Relaxed structures: I-42d AgInSe2(101) on P42/mnm SnO2(110)

1 cell of AgInSe2(101) on 2 of SnO2(110), with [010] along [001]; the film is strained by +4.6% and +1.2% in the plane and −3.7% along its normal. The learned potential PET-MAD placed the film on the substrate, for up to three pairs of terminations. DFT then relaxed up to 6 Å on each side of the interface, with the rest of the substrate held and the rest of the film rigid, and the same atoms of each slab alone.

The interface (10 Ag, 10 In, 48 O, 20 Se and 24 Sn atoms), relaxed in r2SCAN+rVV10:
112
Lattice="-6.4097 0 0 -3.2048 -6.7203 0 0 0 60.48" pbc="T T F"
O -3.206 0 7.454
O -0.001 0 7.454
O -8.012 -4.609 8.627
O -4.807 -4.609 8.627
O -4.808 -2.12 8.624
O -1.603 -2.12 8.624
Sn -4.808 -0.004 8.619
Sn -1.603 -0.004 8.619
Sn -6.411 -3.365 8.889
Sn -3.206 -3.365 8.889
O -6.408 -0.004 10.067
O -3.203 -0.004 10.067
O -6.41 -3.361 10.882
O -3.205 -3.361 10.882
Sn -6.41 -0.002 12.113
Sn -3.205 -0.002 12.113
O -8.012 -5.407 12.16
O -4.807 -5.407 12.16
Sn -8.012 -3.362 12.202
Sn -4.808 -3.362 12.202
O -4.807 -1.317 12.161
O -1.603 -1.317 12.161
O -6.41 -3.36 13.459
O -3.205 -3.36 13.459
O -3.205 0 14.207
O 0 0 14.207
O -8.012 -4.666 15.513
O -4.807 -4.666 15.513
Sn -6.41 -3.36 15.513
Sn -3.205 -3.36 15.513
O -4.807 -2.054 15.513
O -1.602 -2.054 15.513
Sn -4.807 0 15.513
Sn -1.602 0 15.513
O -3.205 0 16.819
O 0 0 16.819
O -6.41 -3.36 17.567
O -3.205 -3.36 17.567
O -8.012 -5.414 18.873
O -4.807 -5.414 18.873
Sn -4.807 -3.36 18.873
Sn -1.602 -3.36 18.873
O -4.807 -1.306 18.873
O -1.602 -1.306 18.873
Sn -3.205 0 18.873
Sn 0 0 18.873
O -6.41 -3.36 20.179
O -3.205 -3.36 20.179
O -3.205 0 20.927
O 0 0 20.927
Sn -4.79 -6.719 22.23
O -8.008 -4.68 22.216
Sn -6.421 -3.364 22.233
Sn -3.19 -3.356 22.227
O -4.814 -2.066 22.244
O -1.592 -2.045 22.184
Sn -4.823 -0.011 22.218
O -4.807 -4.666 22.268
O -3.213 -0.059 23.488
O -6.397 -0.005 23.593
O -6.473 -3.317 24.288
O -3.123 -3.326 24.259
Sn -4.791 -3.355 25.444
O -4.875 -5.448 25.46
Sn -3.197 -0.058 25.472
Sn -3.208 -6.658 25.709
O -7.92 -5.44 25.719
O -4.806 -1.275 25.666
Sn -7.978 -3.376 25.772
O -1.613 -1.309 25.752
O -3.3 -3.519 26.816
O -6.23 -3.401 26.925
Se -3.758 -6.317 28.322
In -4.814 -3.795 28.568
Se -3.434 -1.633 29.123
In -8.104 -6.437 29.96
Se -6.636 -4.321 30.434
Ag -1.792 -2.23 31.116
Se -6.53 -0.311 31.907
Ag -5.032 -5.033 32.426
Se -3.371 -3.041 33.131
In -4.94 -1.05 33.814
Se -6.645 -5.716 34.436
In -8.146 -3.665 35.071
Se -6.578 -1.671 35.751
Ag -4.902 -6.302 36.37
Se -3.306 -4.287 37.06
Ag -4.895 -2.267 37.739
Se -3.371 -0.178 38.367
In -8.145 -4.907 39.049
Se -6.645 -2.853 39.671
In -1.737 -0.802 40.306
Se -3.373 -5.529 40.986
Ag -4.902 -3.439 41.605
Se -3.306 -1.424 42.296
Ag -8.1 -6.124 42.974
Se -6.576 -4.035 43.602
In -1.735 -2.044 44.285
Se -3.44 -6.71 44.907
In -4.941 -4.66 45.541
Se -3.373 -2.666 46.221
Ag -4.902 -0.576 46.84
Se -6.511 -5.281 47.531
Ag -1.691 -3.261 48.209
Se -6.561 -1.206 48.817
In -4.97 -5.997 49.507
Se -3.509 -3.893 50.077
In -5.041 -1.881 50.857
Se -6.728 -6.483 51.402
Ag -7.834 -3.921 51.571
Ag -1.662 -1.123 52.349
Se -6.191 -2.588 53.03

The strained slab of I-42d AgInSe2(101) alone (10 Ag, 10 In and 20 Se atoms), relaxed in r2SCAN+rVV10:
40
Lattice="-6.4097 0 0 -3.2048 -6.7203 0 0 0 38.4" pbc="T T F"
Se -3.46 -5.837 6.7
Se -3.377 -1.7 7.662
In -4.514 -3.968 8.007
In -8.127 -6.494 8.461
Se -6.722 -4.356 9.249
Ag -1.852 -2.159 9.774
Se -6.453 -0.373 10.511
Ag -4.938 -5.114 11.083
Se -3.349 -3.066 11.801
In -4.918 -1.075 12.484
Se -6.622 -5.741 13.106
In -8.124 -3.691 13.741
Se -6.556 -1.696 14.421
Ag -4.879 -6.327 15.04
Se -3.284 -4.312 15.73
Ag -4.873 -2.292 16.409
Se -3.348 -0.203 17.037
In -8.122 -4.932 17.719
Se -6.622 -2.878 18.341
In -1.714 -0.828 18.976
Se -3.351 -5.554 19.656
Ag -4.879 -3.464 20.275
Se -3.284 -1.449 20.966
Ag -8.078 -6.149 21.644
Se -6.553 -4.061 22.272
In -1.713 -2.069 22.954
Se -0.213 -0.015 23.576
In -4.919 -4.685 24.211
Se -3.351 -2.691 24.891
Ag -4.879 -0.601 25.51
Se -6.489 -5.306 26.201
Ag -1.668 -3.286 26.879
Se -6.538 -1.232 27.487
In -4.948 -6.022 28.177
Se -3.487 -3.918 28.747
In -5.019 -1.907 29.527
Se -6.705 -6.508 30.072
Ag -7.812 -3.946 30.241
Ag -1.639 -1.148 31.018
Se -6.169 -2.613 31.7

The interface (10 Ag, 10 In, 48 O, 20 Se and 24 Sn atoms), relaxed in r2SCAN+rVV10:
112
Lattice="-6.4097 0 0 -3.2048 -6.7203 0 0 0 60.48" pbc="T T F"
O -3.206 0 7.446
O -0.001 0 7.446
O -8.012 -4.609 8.619
O -4.807 -4.609 8.619
O -4.808 -2.12 8.617
O -1.603 -2.12 8.617
Sn -4.808 -0.004 8.611
Sn -1.603 -0.004 8.611
Sn -6.411 -3.365 8.882
Sn -3.206 -3.365 8.882
O -6.408 -0.004 10.059
O -3.203 -0.004 10.059
O -6.41 -3.361 10.875
O -3.205 -3.361 10.875
Sn -6.41 -0.002 12.106
Sn -3.205 -0.002 12.106
O -8.012 -5.407 12.152
O -4.807 -5.407 12.152
Sn -8.012 -3.362 12.195
Sn -4.808 -3.362 12.195
O -4.807 -1.317 12.153
O -1.603 -1.317 12.153
O -6.41 -3.36 13.451
O -3.205 -3.36 13.451
O -3.205 0 14.199
O 0 0 14.199
O -8.012 -4.666 15.505
O -4.807 -4.666 15.505
Sn -6.41 -3.36 15.505
Sn -3.205 -3.36 15.505
O -4.807 -2.054 15.505
O -1.602 -2.054 15.505
Sn -4.807 0 15.505
Sn -1.602 0 15.505
O -3.205 0 16.811
O 0 0 16.811
O -6.41 -3.36 17.56
O -3.205 -3.36 17.56
O -8.012 -5.414 18.866
O -4.807 -5.414 18.866
Sn -4.807 -3.36 18.866
Sn -1.602 -3.36 18.866
O -4.807 -1.306 18.866
O -1.602 -1.306 18.866
Sn -3.205 0 18.866
Sn 0 0 18.866
O -6.41 -3.36 20.172
O -3.205 -3.36 20.172
O -3.205 0 20.92
O 0 0 20.92
Sn -7.996 -6.72 22.213
Sn -4.821 -6.718 22.194
O -8.011 -4.673 22.215
O -4.804 -4.667 22.221
Sn -6.409 -3.357 22.239
Sn -3.201 -3.359 22.243
O -4.802 -2.045 22.217
O -1.603 -2.049 22.212
O -0.013 -0.007 23.47
O -6.391 -6.715 23.564
O -6.403 -3.366 24.277
O -3.182 -3.336 24.29
Sn -6.405 -0.004 25.441
O -4.825 -1.284 25.549
Sn -6.418 -6.705 25.646
O -8.054 -5.423 25.555
Sn -4.779 -3.372 25.639
O -4.766 -5.452 25.696
Sn -7.981 -3.345 25.675
O -1.576 -1.26 25.733
O -3.183 -3.357 26.911
O -6.355 -3.336 26.886
Se -7.158 -6.449 28.278
Ag -5.72 -1.519 28.367
Ag -2.803 -4.63 28.752
Se -7.56 -2.617 29.765
In -2.555 -0.516 30.329
Se -4.221 -5.176 30.871
In -5.753 -3.15 31.57
Se -4.199 -1.153 32.259
Ag -8.923 -5.819 32.857
Se -7.328 -3.804 33.548
Ag -2.507 -1.784 34.226
Se -4.188 -6.416 34.854
In -5.757 -4.424 35.537
Se -4.257 -2.37 36.159
In -5.758 -0.32 36.794
Se -7.395 -5.046 37.474
Ag -2.514 -2.956 38.093
Se -0.918 -0.941 38.784
Ag -5.712 -5.641 39.462
Se -4.188 -3.553 40.09
In -5.757 -1.561 40.772
Se -7.462 -6.227 41.394
In -2.553 -4.177 42.029
Se -7.395 -2.183 42.709
Ag -2.514 -0.093 43.328
Se -4.123 -4.798 44.019
Ag -5.712 -2.778 44.697
Se -4.188 -0.69 45.325
In -8.962 -5.418 46.008
Se -7.462 -3.364 46.63
In -2.553 -1.314 47.264
Se -4.19 -6.04 47.944
Ag -5.769 -3.985 48.648
Se -4.094 -2.002 49.239
Ag -5.91 -0.22 49.985
Se -7.553 -4.751 50.479
In -2.557 -2.625 51.279
In -5.36 -5.156 51.74
Se -1.018 -0.702 52.092
Se -4.301 -3.285 53.036

The strained slab of I-42d AgInSe2(101) alone (10 Ag, 10 In and 20 Se atoms), relaxed in r2SCAN+rVV10:
40
Lattice="-6.4097 0 0 -3.2048 -6.7203 0 0 0 38.4" pbc="T T F"
Se -6.973 -6.453 6.711
Ag -5.664 -1.181 7.357
Ag -8.602 -5.103 8.163
Se -7.495 -2.554 8.334
In -2.61 -0.447 8.87
Se -4.284 -5.15 9.641
In -5.743 -3.05 10.231
Se -4.132 -1.113 10.913
Ag -8.879 -5.778 11.517
Se -7.284 -3.764 12.208
Ag -2.463 -1.743 12.886
Se -4.144 -6.375 13.514
In -5.713 -4.383 14.197
Se -4.213 -2.329 14.819
In -5.714 -0.279 15.454
Se -7.351 -5.005 16.133
Ag -2.47 -2.915 16.752
Se -0.874 -0.9 17.443
Ag -5.668 -5.601 18.122
Se -4.144 -3.512 18.749
In -5.713 -1.52 19.432
Se -7.418 -6.186 20.054
In -2.51 -4.136 20.689
Se -7.351 -2.142 21.369
Ag -2.47 -0.052 21.988
Se -4.079 -4.758 22.679
Ag -5.668 -2.737 23.357
Se -4.144 -0.649 23.985
In -8.918 -5.377 24.667
Se -7.418 -3.323 25.289
In -2.509 -1.273 25.924
Se -4.146 -5.999 26.604
Ag -5.725 -3.944 27.308
Se -4.05 -1.962 27.899
Ag -5.866 -0.18 28.645
Se -7.51 -4.711 29.138
In -2.513 -2.584 29.939
In -5.316 -5.115 30.4
Se -0.975 -0.661 30.752
Se -4.257 -3.244 31.696
